Relaxed crystal structures

Ge2Te3 (C2/m), relaxed in r2SCAN+D4:
{"group": "C2/m", "cell": {"a": 8.297, "b": 12.771, "c": 6.855, "beta": 85.89}, "sites": [["Ge", "8j", 0.8581, 0.1504, 0.0614], ["Te", "4i", 0.7954, 0, 0.3068], ["Te", "8j", 0.809, 0.327, 0.2432]]}

Ge2Te3 (P-31m), relaxed in r2SCAN+D4:
{"group": "P-31m", "cell": {"a": 7.086, "c": 7.895}, "sites": [["Ge", "4h", "1/3", "2/3", 0.1551], ["Te", "6k", 0.3191, 0, 0.2751]]}
